Relaxed crystal structures

La7LuCu6O21 (R-3), relaxed in r2SCAN+U:
{"group": "R-3", "cell": {"a": 14.772, "c": 13.339}, "sites": [["Lu", "3a", 0, 0, 0], ["Lu", "3b", 0, 0, 0.5], ["La", "6c", 0, 0, 0.2498], ["La", "18f", 0.2851, 0.8608, 0.2517], ["La", "18f", 0.7168, 0.1392, 0.2485], ["Cu", "18f", 0.5254, 0.9056, 0.3345], ["Cu", "18f", 0.4764, 0.0931, 0.1664], ["O", "18f", 0.1627, 0.92, 0.2492], ["O", "18f", 0.4538, 0.7811, 0.2561], ["O", "18f", 0.7309, 0.6349, 0.2499], ["O", "18f", 0.0205, 0.4932, 0.2496], ["O", "18f", 0.3009, 0.3455, 0.2513], ["O", "18f", 0.5875, 0.1967, 0.2457], ["O", "18f", 0.8747, 0.0632, 0.2484]]}

LaLuCu2O6 (Pmn21), relaxed in r2SCAN+U:
{"group": "Pmn2_1", "cell": {"a": 7.026, "b": 6.479, "c": 5.249}, "sites": [["Lu", "2a", 0, 0.8627, 0.983], ["La", "2a", 0, 0.3554, 0.5362], ["Cu", "4b", 0.7568, 0.7706, 0.5075], ["O", "2a", 0, 0.1986, 0.1072], ["O", "2a", 0, 0.7192, 0.374], ["O", "4b", 0.7924, 0.0795, 0.72], ["O", "4b", 0.8054, 0.6234, 0.7995]]}

TmCuO3 (Pnma), relaxed in r2SCAN+U:
{"group": "Pbnm", "cell": {"a": 5.132, "b": 5.52, "c": 7.38}, "sites": [["Tm", "4c", 0.9776, 0.0794, 0.25], ["Cu", "4b", 0.5, 0, 0], ["O", "4c", 0.1133, 0.4625, 0.25], ["O", "8d", 0.689, 0.3051, 0.0564]]}

LuCuO3 (P-1), relaxed in r2SCAN+U:
{"group": "P-1", "cell": {"a": 3.49, "b": 6.943, "c": 5.853, "alpha": 89.45, "beta": 74.26, "gamma": 118.38}, "sites": [["Lu", "2i", 0.0212, 0.2573, 0.455], ["Cu", "1a", 0, 0, 0], ["Cu", "1c", 0, 0.5, 0], ["O", "2i", 0.1736, 0.2866, 0.0528], ["O", "2i", 0.7492, 0.9194, 0.3319], ["O", "2i", 0.7869, 0.4707, 0.3254]]}
